Relaxed structures: amorphous SiO2/HfO2 with an oxide layer of 75% Rb and 25% La

Each slab has the added oxide between SiO2 below and HfO2 above. Learned potentials melted, quenched and relaxed it. DFT then relaxed only its middle, for up to 12 steps.

A slab (Hf24La2O102Rb6Si24), relaxed in r2SCAN:
158
Lattice="10.5 0 0 0 10.5 0 0 0 29" pbc="T T F"
O 8.712 0.802 5.023
O 0.924 1.578 5.138
O 3.571 0.845 5.19
O 3.072 6.178 5.179
O 9.361 3.34 5.265
O 2.744 3.464 5.279
O 6.132 10.405 5.421
O 8.337 8.736 5.464
Si 9.87 1.815 5.602
O 0.664 5.128 5.586
O 4.128 8.732 5.649
Si 2.43 1.911 5.707
O 8.807 6.131 5.674
Si 2.249 4.91 5.827
Si 7.721 10.218 5.766
Si 4.583 10.281 5.948
Si 9.651 4.77 6.008
Si 3.612 7.319 6.235
Si 8.448 7.494 6.505
O 4.711 6.505 7.113
O 9.931 1.533 7.206
O 7.008 7.413 7.199
O 2.352 7.602 7.245
O 2.51 1.845 7.334
O 7.852 10.403 7.379
O 2.392 4.998 7.452
O 4.439 0.126 7.551
O 9.295 4.494 7.581
O 9.434 7.773 7.782
O 7.606 2.42 7.875
O 6.715 4.896 7.963
Si 6.062 6.389 7.973
Si 8.604 1.15 8.06
Si 7.96 3.932 8.334
Si 2.115 6.365 8.283
Si 3.667 1.329 8.352
O 4.771 2.489 8.729
O 0.677 6.448 8.912
Si 10.347 7.819 9.111
O 0.769 9.18 9.222
O 2.877 0.477 9.47
O 8.781 0.582 9.545
O 3.172 6.389 9.471
O 5.73 6.951 9.481
O 8.218 3.997 9.925
Si 1.62 10.237 10.165
Si 4.504 6.217 10.319
Rb 6.078 9.766 10.288
Si 4.837 3.075 10.351
O 5.017 4.698 10.369
O 9.591 7.554 10.514
O 0.584 0.885 10.704
Si 9.5 0.754 11
O 6.302 2.553 10.958
O 3.586 2.665 11.198
Si 7.77 3.217 11.288
O 2.23 9.495 11.43
O 8.881 2.088 11.585
O 1.43 6.944 11.633
O 4.184 6.928 11.731
Si 10.324 6.894 11.847
O 9.088 10.044 11.97
O 9.869 5.406 12.151
Si 2.732 6.828 12.622
O 7.826 4.05 12.657
O 9.869 7.803 13.097
Si 2.235 9.731 13.068
La 2.224 2.91 13.194
O 2.765 5.466 13.408
Si 9.682 9.393 13.393
O 3.097 0.466 13.5
Si 9.258 4.585 13.467
O 2.744 8.216 13.533
O 0.685 10.002 13.549
O 10.333 3.452 13.828
Rb 5.623 5.03 13.886
O 8.734 9.548 14.637
O 3.719 3.063 14.691
O 8.709 5.512 14.652
Rb 5.555 10.279 14.977
Rb 8.784 1.689 15.958
Rb 3.894 7.194 15.972
La 8.537 7.45 16.095
O 6.554 8.187 16.521
O 5.879 1.823 16.59
Hf 4.316 3.003 16.569
O 5.215 4.792 16.567
Rb 0.967 4.993 17.18
O 2.585 2.69 17.666
O 10.051 7.405 17.929
O 10.214 2.802 18.08
O 2.341 7.183 18.07
O 2.329 10.25 18.191
O 10.309 10.324 18.226
O 7.539 10.369 18.168
O 5.025 10.261 18.284
Hf 6.049 5.052 18.411
O 7.672 6.286 18.353
O 5.031 6.884 18.385
O 4.962 3.21 18.545
Hf 6.242 8.638 18.513
Hf 1.135 1.434 18.575
O 7.46 3.503 18.563
Hf 6.321 1.516 18.656
Hf 1.143 8.642 18.654
Hf 9.094 3.153 19.701
O 2.529 5.001 19.721
Hf 9.077 6.887 19.68
Hf 8.904 10.282 19.73
Hf 3.527 6.798 19.754
Hf 3.679 10.268 19.824
Hf 3.497 3.323 19.882
O 7.779 8.501 19.852
O 7.833 1.5 20.043
O 2.468 1.563 20.086
O 9.84 5.039 20.115
O 5.087 5.057 20.243
O 2.462 8.571 20.193
O 5.047 1.414 20.277
O 10.347 1.481 20.262
O 10.303 8.537 20.253
O 5.002 8.593 20.255
O 3.849 3.269 21.905
O 9.103 3.287 21.905
O 3.854 6.758 21.911
O 9.106 6.786 21.903
O 3.848 10.281 21.914
O 9.101 10.275 21.913
O 1.126 3.28 22.107
O 6.378 3.278 22.093
O 1.133 6.781 22.104
O 6.379 6.774 22.094
O 1.127 10.277 22.119
O 6.373 10.279 22.108
Hf 0.014 1.53 22.397
Hf 5.257 1.529 22.395
Hf 0.014 5.032 22.39
Hf 5.258 5.024 22.389
Hf 0.014 8.527 22.402
Hf 5.265 8.523 22.392
Hf 2.598 3.276 23.494
Hf 7.842 3.282 23.485
Hf 2.597 6.772 23.496
Hf 7.847 6.777 23.485
Hf 2.598 10.276 23.503
Hf 7.845 10.279 23.493
O 1.447 1.53 23.927
O 3.888 1.529 23.871
O 6.695 1.535 23.918
O 9.134 1.536 23.859
O 1.444 5.03 23.923
O 3.887 5.015 23.865
O 6.693 5.029 23.914
O 9.134 5.036 23.856
O 1.449 8.522 23.933
O 3.889 8.519 23.859
O 6.698 8.525 23.917
O 9.137 8.528 23.869

A slab (Hf24La2O102Rb6Si24), relaxed in r2SCAN:
158
Lattice="10.5 0 0 0 10.5 0 0 0 29" pbc="T T F"
O 4.519 5.859 5.004
O 6.736 7.377 5.143
O 4.384 8.617 5.106
O 4.951 3.143 5.339
O 5.227 0.574 5.541
O 8.844 5.83 5.482
Si 5.155 7.275 5.527
O 8.979 3.137 5.681
O 2.621 10.382 5.793
O 0.638 4.596 5.938
Si 4.517 4.554 5.995
Si 4.161 9.939 6.013
Si 8.043 7.101 6.078
O 9.036 8.365 6.14
O 8.569 0.456 6.187
O 1.422 2.11 6.248
Si 9.541 4.578 6.197
Si 5.426 1.963 6.356
Si 8.461 1.982 6.702
O 3.075 4.313 6.689
Si 1.598 0.597 6.829
Si 1.624 3.633 6.803
O 6.899 2.22 6.921
Si 9.264 9.726 6.977
O 0.322 10.137 7.021
O 5.689 4.797 7.102
O 5.017 7.252 7.154
O 7.51 6.721 7.576
O 4.508 1.939 7.71
O 4.37 9.854 7.652
O 9.303 4.631 7.831
Si 6.006 6.187 7.875
O 9.339 2.092 8.084
O 2.257 0.732 8.307
O 1.1 3.578 8.355
O 8.564 9.489 8.444
Si 3.866 0.668 8.493
Si 10.008 3.449 8.716
O 5.82 6.033 9.458
O 4.16 4.052 9.922
O 2.527 6.286 9.897
O 6.269 9.105 9.937
O 4.406 0.522 10.001
Si 7.935 9.302 9.961
Rb 6.895 2.036 10.065
O 0.829 8.209 10.216
O 9.898 3.435 10.312
O 8.58 7.83 10.364
O 3.595 8.653 10.444
Si 5.422 4.955 10.646
Rb 0.47 0.655 10.713
Si 3.072 4.988 10.715
Si 2.329 7.681 10.704
Si 4.911 9.596 10.707
O 8.37 10.476 10.888
O 10.226 5.891 10.952
Si 10.024 7.495 10.972
O 1.78 4.21 11.285
O 6.628 4.293 11.357
Si 0.166 4.421 11.413
O 4.269 5.622 11.686
O 2.12 7.423 12.3
O 5.263 9.812 12.252
O 10.062 7.997 12.51
O 10.216 3.986 12.876
Rb 6.811 7.332 12.858
O 1.35 9.799 13.024
O 1.185 1.896 13.248
Si 1.022 8.225 13.241
O 3.52 0.695 13.546
Si 4.816 10.2 13.843
Si 1.946 0.582 13.869
Si 0.484 3.137 14.092
Rb 6.998 3.268 14.057
O 5.918 0.462 14.723
O 0.938 7.638 14.697
O 4.434 8.88 14.664
O 1.503 3.994 14.991
O 6.938 5.917 14.997
O 9.918 2.642 15.188
Rb 3.704 6.131 15.304
O 1.541 0.386 15.378
Rb 8.447 0.537 15.977
O 9.58 5.213 16.072
Hf 0.033 6.955 16.377
Hf 7.496 5.628 16.742
Hf 0.43 3.675 16.815
La 4.967 9.776 16.922
O 6.632 3.903 17.153
O 2.811 8.747 17.181
O 10.296 8.945 17.18
O 1.405 6.095 17.288
Hf 1.498 10.319 17.282
O 0.152 1.597 17.649
O 6.118 6.86 17.621
O 3.215 0.842 17.705
O 2.201 3.572 17.813
O 9.024 6.782 17.918
O 6.18 1.516 18.223
O 7.13 9.408 18.229
O 9.757 3.889 18.6
Hf 9.056 8.731 18.848
Hf 6.205 3.451 18.998
La 2.363 7.521 19.094
O 4.665 4.902 19.303
O 1.609 9.985 19.335
O 8.946 0.141 19.426
Hf 9.862 1.984 19.435
O 7.486 5.016 19.532
Hf 6.763 0.37 19.627
Hf 2.672 4.005 19.595
Hf 6.046 6.57 19.56
Hf 3.184 0.694 19.695
Hf 9.65 5.738 19.683
O 4.817 10.179 19.66
O 0.113 7.654 19.83
O 1.141 5.248 19.898
O 7.778 2.34 20.095
O 4.211 2.507 20.098
O 4.45 7.592 20.14
O 7.88 7.591 20.141
O 1.212 2.406 20.161
O 2.673 1.089 21.781
O 6.165 1.087 21.782
O 9.66 1.087 21.783
O 2.669 6.346 21.756
O 6.163 6.341 21.76
O 9.661 6.342 21.757
O 2.67 3.616 21.966
O 6.165 3.614 21.976
O 9.666 3.613 21.971
O 2.672 8.873 21.954
O 6.174 8.87 21.957
O 9.669 8.871 21.955
Hf 0.92 7.756 22.234
Hf 4.421 7.753 22.236
Hf 7.92 7.752 22.238
Hf 0.918 2.501 22.263
Hf 4.417 2.498 22.268
Hf 7.914 2.5 22.269
Hf 2.669 5.094 23.345
Hf 9.667 5.094 23.347
Hf 6.165 5.094 23.352
Hf 2.673 10.332 23.358
Hf 6.172 10.332 23.361
Hf 9.67 10.331 23.36
O 0.919 1.127 23.733
O 4.419 1.126 23.742
O 7.914 1.128 23.744
O 0.916 6.386 23.706
O 4.415 6.385 23.713
O 7.914 6.386 23.715
O 0.919 3.946 23.781
O 4.414 3.943 23.788
O 7.917 3.946 23.787
O 0.921 9.183 23.772
O 4.423 9.182 23.772
O 7.924 9.183 23.777

A slab (Hf24La2O102Rb6Si24), relaxed in r2SCAN:
158
Lattice="10.5 0 0 0 10.5 0 0 0 29" pbc="T T F"
O 7.79 6.24 5.069
O 4.939 6.402 5.121
O 10.41 6.859 5.059
O 6.233 4.165 5.294
O 9.533 4.225 5.4
O 2.525 7.428 5.444
O 0.733 9.463 5.431
O 2.498 0.951 5.609
Si 6.339 5.727 5.625
O 10.414 1.648 5.716
O 7.831 2.153 5.691
Si 9.263 5.832 5.652
Si 0.988 7.881 5.78
O 5.089 1.95 5.853
Si 1.001 0.464 6.057
Si 9.294 2.764 6.125
Si 6.422 2.822 6.162
Si 3.802 6.824 6.236
Si 3.625 1.691 6.521
O 2.949 3.075 7.008
O 6.349 5.993 7.231
O 4.55 7.909 7.201
O 3.467 5.588 7.27
O 9.305 6.053 7.276
O 0.857 7.606 7.382
O 1.061 4.887 7.619
O 0.977 0.293 7.663
O 9.174 3.035 7.749
O 6.599 3.22 7.749
O 7.126 8.416 7.706
O 3.947 0.714 7.754
Si 2.572 4.368 7.882
Si 5.906 7.375 7.936
Si 0.24 6.236 8.012
O 9.079 9.995 8.395
O 6.504 0.295 8.499
Si 7.905 3.385 8.726
Si 7.565 9.588 8.725
Si 0.033 10.463 8.926
Si 4.944 0.316 8.996
O 2.669 4.031 9.477
O 8.043 4.851 9.493
O 5.648 7.049 9.494
Rb 2.987 7.511 9.54
O 0.309 6.419 9.594
O 4.757 9.401 9.665
O 10.314 1.253 9.863
O 0.796 9.36 9.854
O 4.719 1.564 10.031
O 7.727 2.365 9.958
O 7.419 9.029 10.256
Si 6.207 8.016 10.722
Si 8.002 5.419 11.048
Si 2.305 3.737 11.066
Si 0.415 6.224 11.21
O 7.157 6.752 11.371
Si 10.481 1.515 11.454
O 1.117 2.688 11.473
O 1.697 5.228 11.538
Si 1.09 9.226 11.464
Si 4.684 1.814 11.62
Si 7.627 2.598 11.554
O 9.52 5.579 11.634
O 2.659 9.121 11.74
O 3.673 3.144 11.754
O 0.546 7.719 11.848
O 7.455 4.168 11.933
O 5.269 8.462 11.974
O 0.413 0.068 12.121
O 6.249 1.98 12.136
O 9.048 1.976 12.111
O 4.218 0.514 12.438
Si 4.025 9.395 12.637
Rb 5.525 6.024 13.823
Rb 7.436 9.948 13.988
O 3.87 8.947 14.122
Rb 1.404 4.398 15.099
Rb 7.082 2.999 15.193
O 4.225 3.627 15.331
O 6.532 8.023 15.543
O 8.665 0.996 15.823
O 1.356 1.625 15.828
Rb 0.572 8.803 15.999
O 5.447 0.092 16.059
O 4.181 6.662 16.103
Hf 4.615 8.649 16.127
O 6.628 5.295 16.207
La 3.646 1.539 16.583
O 1.344 6.365 16.686
Hf 10.212 1.748 16.836
Hf 4.612 4.851 16.818
O 9.667 3.681 17.051
Hf 7.069 6.954 17.201
O 3.061 9.493 17.194
O 8.67 8.22 17.372
La 7.394 0.01 17.592
O 5.544 2.925 17.715
O 9.903 0.067 17.945
O 2.852 4.201 17.87
O 5.717 8.402 17.897
Hf 1.605 6.212 18.497
O 5.659 5.619 18.593
O 3.001 1.225 18.84
O 9.877 6.027 18.791
O 8.26 2.061 18.942
O 0.453 2.325 18.937
O 0.906 8.088 18.9
Hf 9.623 4.02 19.014
O 3.379 7.242 19.075
Hf 2.588 9.371 19.152
Hf 9.302 7.939 19.278
Hf 6.122 3.724 19.391
O 7.404 7.23 19.399
Hf 2.506 3.027 19.485
Hf 5.351 7.561 19.683
Hf 9.736 0.849 19.762
O 1.031 4.522 19.931
O 8.281 9.805 19.916
O 7.895 4.452 20.001
O 4.439 9.421 20.025
O 4.282 3.967 20.094
O 0.915 10.226 20.119
O 6.118 3.049 21.636
O 9.619 3.05 21.637
O 2.62 3.05 21.636
O 2.617 8.3 21.637
O 6.119 8.3 21.639
O 9.619 8.3 21.639
O 2.62 0.325 21.832
O 6.122 0.324 21.831
O 9.619 0.324 21.836
O 2.622 5.575 21.829
O 6.119 5.575 21.832
O 9.62 5.573 21.835
Hf 0.871 4.461 22.12
Hf 4.37 4.461 22.121
Hf 7.868 4.462 22.121
Hf 0.87 9.71 22.123
Hf 4.37 9.712 22.121
Hf 7.869 9.711 22.125
Hf 2.621 1.797 23.219
Hf 6.12 1.796 23.219
Hf 9.62 1.796 23.221
Hf 2.621 7.045 23.219
Hf 6.119 7.046 23.221
Hf 9.621 7.046 23.221
O 0.87 0.648 23.646
O 4.371 0.649 23.645
O 0.87 3.087 23.59
O 4.369 3.089 23.592
O 7.866 3.088 23.591
O 0.873 5.896 23.645
O 4.37 5.898 23.648
O 7.868 5.899 23.645
O 0.87 8.336 23.594
O 4.366 8.339 23.591
O 7.869 8.338 23.597
O 7.869 0.648 23.65

A slab (Hf24La2O102Rb6Si24), relaxed in r2SCAN:
158
Lattice="10.5 0 0 0 10.5 0 0 0 29" pbc="T T F"
O 7.074 5.351 5.004
O 8.519 3.264 5.074
O 4.987 6.878 5.163
O 9.658 9.838 5.195
O 0.181 1.954 5.343
O 5.812 2.971 5.442
O 0.359 4.674 5.355
O 2.232 6.563 5.433
O 10.15 7.222 5.366
O 7.643 7.976 5.444
O 3.707 4.437 5.478
Si 7.146 3.866 5.672
Si 6.57 6.749 5.654
Si 9.993 3.36 5.766
Si 3.713 6.039 5.826
Si 0.732 6.16 5.935
Si 9.18 8.419 5.871
Si 0.029 0.477 5.995
O 3.584 1.677 6.087
Si 4.358 3.107 6.175
O 1.559 10.446 6.203
Si 2.772 0.63 7.045
O 6.54 6.491 7.242
O 7.267 3.893 7.297
O 9.779 0.637 7.439
O 9.819 3.483 7.377
O 3.912 6.239 7.43
O 9.44 8.628 7.49
O 0.684 6.24 7.565
O 3.672 9.899 7.647
O 4.418 3.445 7.746
O 2.139 1.494 8.273
Si 8.556 4.02 8.252
Si 5.299 6.483 8.254
Si 9.726 9.904 8.515
O 8.817 5.601 8.575
O 5.287 7.987 8.846
Si 10.322 6.162 8.92
Si 4.282 9.239 8.986
Si 4.604 3.937 9.284
O 5.541 5.31 9.316
O 0.619 10.04 9.299
O 8.478 10.004 9.528
Si 1.378 0.955 9.636
O 8.448 3.096 9.578
O 10.285 7.554 9.784
O 3.023 8.684 9.831
O 5.073 10.369 9.847
O 0.47 5.086 9.942
O 0.32 2.048 10.141
O 3.277 4.413 10.092
O 5.364 2.824 10.151
Si 9.381 2.505 10.763
O 2.288 0.459 10.91
Si 8.361 10.11 11.144
Si 2.67 9.379 11.25
Si 10.482 7.872 11.384
O 8.748 1.17 11.495
Si 5.358 10.333 11.452
Si 0.291 4.934 11.551
O 6.864 9.693 11.64
Si 3.259 4.725 11.737
Si 5.49 2.837 11.808
O 9.725 3.718 11.803
O 1.439 8.471 11.802
O 9.356 8.982 11.787
Rb 6.664 6.306 11.888
O 10.259 6.406 12.094
O 4.108 9.434 12.07
O 5.388 1.236 12.202
O 1.685 4.519 12.209
O 3.836 6.088 12.271
O 4.028 3.405 12.35
O 6.709 3.616 12.369
Rb 2.002 1.667 13.827
Rb 8.791 2.56 14.363
La 2.741 7.58 14.466
O 2.14 9.587 14.492
Rb 4.573 3.847 15.156
O 0.806 7.246 15.557
Rb 4.812 0.305 15.71
O 0.273 1.23 15.759
O 0.12 4.258 15.919
Rb 6.609 6.103 15.944
O 6.995 3.101 16.015
O 4.243 7.698 16.143
La 0.466 9.563 16.463
O 2.887 2.212 16.595
O 8.722 7.636 16.619
Hf 10.094 6.066 16.652
Hf 0.704 2.649 17.072
O 8.505 5.005 17.638
O 2.444 9.35 17.813
O 5.576 1.823 17.938
Hf 7.317 3.115 17.895
O 5.341 4.367 17.901
O 5.792 9.604 17.894
O 8.99 10.05 17.886
O 9.31 2.448 18.035
O 2.073 4.022 18.073
Hf 4.212 8.261 18.082
Hf 3.836 2.865 18.259
Hf 7.699 8.475 18.31
O 0.446 6.278 18.407
O 6.039 7.121 18.463
O 0.89 1.256 18.648
O 3.561 6.631 19.097
Hf 9.339 0.748 19.389
Hf 5.737 0.443 19.484
O 7.454 1.6 19.528
Hf 1.969 5.363 19.482
Hf 9.102 5.426 19.538
Hf 5.412 5.534 19.504
O 8.632 7.268 19.483
Hf 2.154 10.458 19.535
O 3.683 1.387 19.563
O 7.253 4.484 19.904
O 3.796 4.239 20.012
O 3.984 9.388 19.959
O 7.307 9.582 20.013
O 0.324 9.724 20.05
O 0.281 4.355 20.094
O 2.083 0.267 21.655
O 5.588 0.264 21.654
O 9.085 0.267 21.658
O 2.082 5.518 21.656
O 5.587 5.514 21.652
O 9.088 5.515 21.652
O 5.586 2.987 21.845
O 5.587 8.236 21.848
O 9.085 8.238 21.848
O 2.086 2.988 21.851
O 9.087 2.987 21.853
O 2.085 8.24 21.854
Hf 0.336 4.104 22.14
Hf 3.836 4.102 22.136
Hf 7.337 4.101 22.134
Hf 0.334 9.354 22.14
Hf 3.836 9.352 22.137
Hf 7.336 9.354 22.139
Hf 2.086 1.516 23.24
Hf 5.586 1.516 23.238
Hf 9.085 1.516 23.244
Hf 2.085 6.766 23.241
Hf 5.586 6.764 23.238
Hf 9.085 6.765 23.238
O 0.335 0.221 23.615
O 3.835 0.219 23.609
O 7.336 0.221 23.614
O 0.333 5.471 23.615
O 3.838 5.469 23.61
O 7.337 5.47 23.608
O 0.336 2.664 23.668
O 3.837 2.661 23.663
O 7.332 2.664 23.665
O 0.333 7.914 23.666
O 3.837 7.911 23.664
O 7.334 7.912 23.665

A slab (Hf24La2O102Rb6Si24), relaxed in r2SCAN:
158
Lattice="10.5 0 0 0 10.5 0 0 0 29" pbc="T T F"
O 1.726 0.815 5.126
O 8.563 4.352 5.179
O 9.904 9.843 5.247
O 4.494 1.259 5.324
O 8.873 7.211 5.259
O 7.326 1.817 5.45
O 9.898 2.016 5.484
O 2.766 3.223 5.507
O 5.592 3.574 5.731
Si 0.227 0.651 5.788
Si 2.967 1.622 5.818
Si 8.208 5.837 5.835
O 6.58 5.995 5.788
Si 8.563 2.838 5.865
Si 5.797 2.002 5.992
O 1.761 5.754 6.011
Si 9.53 8.482 6.074
Si 2.728 4.519 6.46
Si 5.654 4.928 6.596
O 0.451 7.987 6.628
O 4.114 5.325 6.722
Si 1.43 6.865 7.163
O 8.553 8.902 7.288
O 0.432 0.506 7.404
O 2.876 1.287 7.412
O 8.64 5.703 7.406
O 8.455 3.114 7.479
O 5.712 1.647 7.563
O 2.737 7.598 7.793
O 2.188 3.916 7.876
O 6.353 4.644 8.043
Si 7.969 4.474 8.253
Si 1.719 0.686 8.387
O 0.811 6.047 8.415
O 6.681 10.021 8.706
Si 8.082 9.222 8.785
Si 6.201 1.008 8.905
O 1.917 9.717 9.002
Si 1.521 4.743 9.086
Si 2.858 8.446 9.203
O 7.537 1.796 9.258
O 7.828 7.858 9.625
O 4.33 8.938 9.646
O 1.778 1.681 9.658
O 0.417 3.877 9.826
O 8.88 10.199 9.814
O 8.219 4.314 9.855
O 5.144 0.871 10.121
O 2.616 5.058 10.258
Si 8.512 1.196 10.396
O 2.359 7.577 10.503
O 9.962 1.727 10.642
Si 0.847 2.533 10.721
Si 4.887 9.895 10.86
O 4.715 6.358 10.96
Si 3.114 6.303 11.168
Si 7.518 8.142 11.205
Si 7.796 3.68 11.376
O 6.336 9.257 11.379
O 6.216 4.213 11.47
O 7.674 1.981 11.619
Rb 10.315 6.059 11.636
Rb 3.972 2.592 11.907
Si 5.856 5.723 11.912
O 7.098 6.739 11.891
O 8.877 8.583 11.9
O 4.009 10.204 12.136
O 1.434 2.849 12.15
O 8.641 4.256 12.546
O 2.82 6.136 12.766
O 0.678 9.622 12.901
Si 9.76 8.932 13.264
O 5.273 5.653 13.424
Rb 6.484 0.471 13.834
O 9.855 7.433 13.965
Si 3.9 6.397 14.054
La 2.615 9.742 14.127
O 8.813 9.921 14.139
O 4.122 7.957 14.227
Rb 10.297 3.425 14.469
Rb 7.076 7.425 14.839
Rb 5.774 3.56 15.225
O 3.293 1.264 15.504
O 1.205 5.503 15.546
O 3.784 5.618 15.453
O 1.046 8.8 15.63
Hf 0.009 7.046 15.827
La 9.963 10.478 16.109
O 8.845 5.758 16.343
O 8.507 1.825 16.387
O 8.933 8.48 16.578
Hf 2.548 5.252 17.064
Hf 2.88 1.876 17.298
O 3.969 3.66 17.407
O 1.389 0.54 17.596
O 1.456 3.509 17.604
O 6.658 3.737 17.746
O 1.286 6.825 17.686
O 6.612 7.149 17.827
Hf 7.928 5.454 18.013
O 7.15 0.054 18.11
Hf 8.02 2.103 18.239
Hf 8.045 8.643 18.343
O 4.302 1.459 18.666
O 9.07 3.939 18.722
O 4.016 5.694 18.796
O 4.455 8.952 18.931
O 9.838 9.249 18.949
O 9.008 6.837 19.026
O 9.717 1.557 19.135
Hf 5.211 3.756 19.108
Hf 0.712 0.149 19.427
Hf 5.534 0.052 19.4
Hf 0.404 3.495 19.368
Hf 5.244 7.179 19.366
Hf 0.441 7.272 19.403
O 6.555 2.031 19.827
O 6.458 5.342 19.812
O 1.642 1.952 19.94
O 1.155 5.341 19.888
O 6.766 8.792 19.982
O 1.604 8.864 19.953
O 0.205 0.134 21.537
O 5.454 0.136 21.543
O 0.208 3.635 21.536
O 5.458 3.635 21.542
O 0.206 7.136 21.538
O 5.455 7.137 21.542
O 2.733 0.136 21.737
O 7.983 0.136 21.74
O 2.737 3.636 21.736
O 7.985 3.636 21.739
O 2.735 7.135 21.736
O 7.983 7.138 21.74
Hf 1.622 1.886 22.02
Hf 6.872 1.887 22.028
Hf 1.624 5.384 22.021
Hf 6.873 5.386 22.026
Hf 1.621 8.885 22.021
Hf 6.87 8.887 22.029
Hf 4.205 0.135 23.127
Hf 9.459 0.135 23.124
Hf 4.208 3.634 23.126
Hf 9.46 3.635 23.124
Hf 4.206 7.134 23.127
Hf 9.459 7.136 23.124
O 0.254 1.886 23.492
O 3.061 1.886 23.549
O 5.503 1.885 23.499
O 0.255 5.383 23.492
O 5.503 5.385 23.497
O 0.254 8.886 23.495
O 3.061 8.885 23.548
O 5.502 8.885 23.502
O 8.313 1.887 23.553
O 3.062 5.385 23.55
O 8.315 5.388 23.552
O 8.314 8.888 23.553

A slab (Hf24La2O102Rb6Si24), relaxed in r2SCAN:
158
Lattice="10.5 0 0 0 10.5 0 0 0 29" pbc="T T F"
O 9.453 1.031 5.078
O 2.692 1.472 5.09
O 0.976 9.902 5.07
O 3.265 4.152 5.312
O 4.354 6.725 5.336
O 9.105 8.671 5.276
O 3.424 9.337 5.263
O 8.498 3.562 5.459
Si 9.963 10.041 5.589
O 0.69 3.065 5.708
O 5.934 4.643 5.748
Si 2.359 10.477 5.685
Si 2.338 2.895 5.84
O 8.193 6.123 5.803
Si 9.647 2.476 5.873
Si 4.397 5.188 5.951
Si 4.208 8.184 6.083
Si 7.524 4.675 6.188
Si 8.807 7.499 6.409
O 5.645 8.907 6.361
O 9.979 10.101 7.211
O 2.252 0.192 7.317
O 10.143 7.243 7.273
O 9.347 2.107 7.436
O 2.799 2.696 7.397
O 3.351 7.867 7.436
O 3.961 5.355 7.519
O 7.769 8.031 7.516
Si 6.704 9.219 7.546
O 7.481 0.161 7.563
O 7.533 4.379 7.774
Si 9.003 0.622 7.993
Si 2.952 1.328 8.261
Si 3.072 6.487 8.271
O 1.5 6.109 8.405
O 4.458 0.77 8.525
Si 10.449 6.416 8.616
O 9.78 4.96 8.8
O 6.055 9.24 9.043
Si 8.343 4.329 9.181
O 9.398 0.372 9.511
O 2.157 1.431 9.633
O 8.366 2.839 9.796
Rb 4.657 3.671 9.789
O 3.595 6.732 9.82
O 3.684 9.375 9.834
Si 5.126 10.412 9.809
O 9.96 7.324 9.867
O 6.309 1.257 9.989
O 7.591 5.213 10.322
Si 3.215 8.118 10.686
Si 7.397 2.021 10.866
O 1.63 7.973 11.02
Si 9.722 0.447 11.079
Si 0.051 7.939 11.246
Rb 7.136 8.001 11.19
Si 2.09 1.496 11.275
O 0.448 1.372 11.522
O 5.208 10.345 11.508
O 9.939 9.409 11.554
O 8.364 1.036 11.752
O 2.812 2.783 11.758
O 6.847 3.215 11.838
O 2.606 0.123 12.036
Si 7.49 4.752 11.954
O 3.866 8.264 12.186
O 9.048 4.648 12.488
O 9.985 7.113 12.513
Si 4.014 9.931 12.556
O 6.555 5.767 12.687
Rb 3.772 4.896 12.856
Si 10.07 5.652 13.324
O 1.063 5.233 13.544
O 4.205 10.189 14.098
Rb 0.298 2.478 14.177
Rb 1.419 8.681 14.475
O 9.302 5.85 14.792
Rb 6.955 7.592 14.782
O 3.199 3.302 15.231
La 3.259 1.229 15.905
La 2.998 5.343 16.076
O 1.198 0.257 16.16
Si 10.151 5.603 16.187
O 0.265 4.106 16.317
O 0.83 6.733 16.25
O 4.935 6.754 16.319
O 9.368 5.884 17.587
O 4.62 1.688 17.926
O 4.178 4.634 17.895
O 9.878 8.845 17.932
O 9.93 1.771 17.957
O 2.004 1.92 18.004
O 7.08 8.852 17.98
O 4.58 9.047 17.985
Hf 0.606 0.027 18.096
O 7.087 1.805 18.133
O 6.768 5.275 18.117
Hf 5.718 7.197 18.055
O 1.9 8.753 18.062
O 1.662 5.308 18.223
Hf 0.621 3.411 18.254
Hf 0.581 7.206 18.375
Hf 5.85 0.053 18.535
Hf 5.781 3.481 18.517
Hf 8.563 1.825 19.527
O 9.579 3.743 19.499
Hf 8.307 5.433 19.502
O 4.302 6.944 19.452
Hf 8.503 8.819 19.524
Hf 3.243 1.769 19.625
Hf 3.166 5.198 19.604
Hf 3.232 8.814 19.553
O 9.605 0.066 19.727
O 9.624 7.054 19.804
O 1.867 0.082 19.904
O 4.426 0.081 19.96
O 4.444 3.448 20.014
O 1.845 3.485 20.022
O 7.134 3.585 20.046
O 1.871 7.091 20.045
O 7.078 7.106 19.969
O 7.134 0.027 20.056
O 3.007 1.811 21.69
O 8.258 1.811 21.691
O 3.007 5.305 21.688
O 8.256 5.307 21.692
O 3.006 8.81 21.685
O 8.255 8.809 21.69
O 0.479 1.814 21.886
O 5.729 1.806 21.879
O 0.477 5.309 21.884
O 5.729 5.303 21.884
O 0.478 8.81 21.886
O 5.728 8.805 21.882
Hf 1.594 0.061 22.172
Hf 6.844 0.056 22.172
Hf 1.597 3.562 22.174
Hf 6.847 3.555 22.172
Hf 1.592 7.059 22.169
Hf 6.843 7.055 22.173
Hf 4.261 1.805 23.273
Hf 9.51 1.81 23.277
Hf 4.258 5.303 23.273
Hf 9.509 5.307 23.276
Hf 4.256 8.804 23.27
Hf 9.506 8.808 23.276
O 2.963 0.056 23.645
O 8.213 0.059 23.648
O 2.966 3.559 23.649
O 8.215 3.559 23.649
O 2.962 7.06 23.641
O 8.211 7.062 23.648
O 0.155 0.06 23.697
O 5.405 0.055 23.695
O 0.158 3.561 23.702
O 5.408 3.552 23.698
O 0.154 7.058 23.698
O 5.403 7.053 23.697
